Relaxed structures from a DFT study of atomic N adsorbed on Mo(110) precovered with 23.2 B per nm²

They can include metastable forms and reference structures, such as a clean host or a free molecule. Learned potentials proposed many of the starting structures, and made any amorphous part.

A slab (B26Mo64N), relaxed in rev-vdW-DF2 with the first 32 atoms held:
91
Lattice="10.9074 0 0 -3.6358 10.2836 0 0 0 22.5" pbc="T T F"
Mo 0 0 6
Mo 2.727 0 6
Mo 5.454 0 6
Mo 8.181 0 6
Mo -0.909 2.571 6
Mo 1.818 2.571 6
Mo 4.545 2.571 6
Mo 7.272 2.571 6
Mo -1.818 5.142 6
Mo 0.909 5.142 6
Mo 3.636 5.142 6
Mo 6.363 5.142 6
Mo -2.727 7.713 6
Mo 0 7.713 6
Mo 2.727 7.713 6
Mo 5.454 7.713 6
Mo 0.909 1.285 8.226
Mo 3.636 1.285 8.226
Mo 6.363 1.285 8.226
Mo 9.089 1.285 8.226
Mo 0 3.856 8.226
Mo 2.727 3.856 8.226
Mo 5.454 3.856 8.226
Mo 8.181 3.856 8.226
Mo -0.909 6.427 8.226
Mo 1.818 6.427 8.226
Mo 4.545 6.427 8.226
Mo 7.272 6.427 8.226
Mo -1.818 8.998 8.226
Mo 0.909 8.998 8.226
Mo 3.636 8.998 8.226
Mo 6.363 8.998 8.226
Mo 4.548 2.594 10.316
Mo 6.344 5.121 10.306
Mo -2.715 7.727 10.31
Mo -0.908 10.264 10.317
Mo 10.894 0.01 10.519
Mo 1.759 2.614 10.476
Mo 7.293 2.551 10.505
Mo -1.762 5.084 10.467
Mo 3.559 5.195 10.498
Mo 0.06 7.675 10.493
Mo 5.398 7.757 10.465
Mo 1.877 10.255 10.469
Mo 8.188 0.006 10.588
Mo 9.995 2.557 10.576
Mo 0.9 5.133 10.586
Mo 2.734 7.735 10.571
Mo 3.647 1.293 12.286
Mo 7.256 6.408 12.269
Mo 5.33 3.938 12.458
Mo -1.667 8.893 12.469
Mo 1.025 1.189 12.796
Mo 6.262 1.392 12.84
Mo 8.038 3.905 12.825
Mo -1.106 6.364 12.761
Mo 4.66 6.413 12.821
Mo 6.505 8.918 12.816
Mo 9.111 1.283 12.938
Mo -0.04 3.801 12.909
Mo 2.785 3.775 12.874
Mo 1.719 6.576 12.86
Mo 3.7 9.06 12.866
Mo 0.869 9.168 12.868
B 6.434 5.154 14.048
B 8.104 7.654 14.049
B 2.727 0.109 14.07
B 4.557 2.49 14.062
B 6.28 3.269 14.319
B 3.053 5.59 14.289
B -2.624 9.586 14.311
B 4.401 0.735 14.406
B 2.894 1.877 14.399
B 8.017 5.883 14.393
B 6.489 6.929 14.389
B 10.549 0.268 14.517
B 7.659 2.305 14.518
B 1.409 2.812 14.5
B -1.572 4.724 14.548
B 1.553 4.701 14.507
B 3.502 7.254 14.545
B 5.114 8.019 14.506
B 7.558 0.539 14.56
B -0.194 2.059 14.566
B 9.284 2.995 14.568
B 0.118 6.948 14.634
N 1.009 7.933 14.645
B 5.276 9.798 14.551
B 2.324 10.169 14.574
B -0.011 5.335 14.682
B 2.313 8.469 14.795

A slab (B26Mo64N), relaxed in rev-vdW-DF2 with the first 32 atoms held:
91
Lattice="10.9074 0 0 -3.6358 10.2836 0 0 0 22.5" pbc="T T F"
Mo 0 0 6
Mo 2.727 0 6
Mo 5.454 0 6
Mo 8.181 0 6
Mo -0.909 2.571 6
Mo 1.818 2.571 6
Mo 4.545 2.571 6
Mo 7.272 2.571 6
Mo -1.818 5.142 6
Mo 0.909 5.142 6
Mo 3.636 5.142 6
Mo 6.363 5.142 6
Mo -2.727 7.713 6
Mo 0 7.713 6
Mo 2.727 7.713 6
Mo 5.454 7.713 6
Mo 0.909 1.285 8.226
Mo 3.636 1.285 8.226
Mo 6.363 1.285 8.226
Mo 9.089 1.285 8.226
Mo 0 3.856 8.226
Mo 2.727 3.856 8.226
Mo 5.454 3.856 8.226
Mo 8.181 3.856 8.226
Mo -0.909 6.427 8.226
Mo 1.818 6.427 8.226
Mo 4.545 6.427 8.226
Mo 7.272 6.427 8.226
Mo -1.818 8.998 8.226
Mo 0.909 8.998 8.226
Mo 3.636 8.998 8.226
Mo 6.363 8.998 8.226
Mo 6.342 5.12 10.299
Mo -2.703 7.747 10.314
Mo 2.729 0.007 10.368
Mo 4.52 2.552 10.404
Mo 0.044 7.681 10.443
Mo 10.882 0.007 10.495
Mo 1.785 2.589 10.509
Mo 7.29 2.564 10.511
Mo -1.762 5.095 10.458
Mo 0.897 5.108 10.526
Mo 3.581 5.171 10.476
Mo 2.754 7.734 10.508
Mo 5.395 7.762 10.454
Mo 1.859 10.277 10.488
Mo 8.182 0.021 10.586
Mo 9.986 2.562 10.57
Mo 7.251 6.429 12.256
Mo 5.377 3.97 12.46
Mo -1.693 8.896 12.496
Mo 3.567 1.185 12.582
Mo 0.893 1.161 12.686
Mo 1.79 6.425 12.659
Mo 0.886 9.024 12.667
Mo 6.262 1.425 12.799
Mo 8.073 3.941 12.795
Mo -1.072 6.429 12.774
Mo 4.666 6.418 12.821
Mo 6.474 8.93 12.798
Mo 9.091 1.316 12.933
Mo 2.852 3.761 12.868
Mo 0.023 3.859 12.929
Mo 3.65 9.062 12.916
B 8.012 7.676 14.043
B 6.48 5.176 14.058
B 4.705 2.682 14.182
B -1.229 10.131 14.234
B 3.101 5.572 14.264
B 0.49 7.41 14.256
B 6.363 3.35 14.352
B 8.057 5.93 14.371
B 6.438 6.928 14.379
B -2.796 9.479 14.351
B 10.475 0.284 14.517
B 7.527 0.535 14.514
B -0.177 2.097 14.526
B 7.706 2.327 14.521
B 1.406 2.895 14.462
B 1.595 4.79 14.469
B -1.434 4.883 14.493
B 0.206 5.724 14.516
B 3.377 7.247 14.516
B 5.057 8.013 14.496
B 1.993 8.246 14.515
B 2.285 10.033 14.468
B 4.738 0.92 14.642
B 9.339 3.108 14.552
B 5.232 9.78 14.552
B 2.982 2.264 14.682
N 3.279 0.821 14.838
